Relaxed structures from a DFT study of gaseous ZrHF3; name: trifluorohydridozirconium

They can include metastable forms and fragments. An ion may have rearranged or come apart. Learned potentials proposed many of the starting structures.

The cation of ZrHF3 (3 F, 1 H and 1 Zr atoms, charge +1, doublet), relaxed in ωB97X-D3(BJ):
5
pbc="F F F"
Zr -0.034 0.173 0.069
H 0.468 -2.172 -0.707
F -1.864 0.259 0.292
F 0.554 1.265 -1.298
F 0.876 0.474 1.646

The anion of ZrHF3 (3 F, 1 H and 1 Zr atoms, charge -1, doublet), relaxed in ωB97X-D3(BJ):
5
pbc="F F F"
Zr 0.014 0.065 0.017
H 0.845 -1.58 -0.565
F -1.879 0.575 0.386
F 0.306 1.001 -1.71
F 0.713 -0.061 1.871
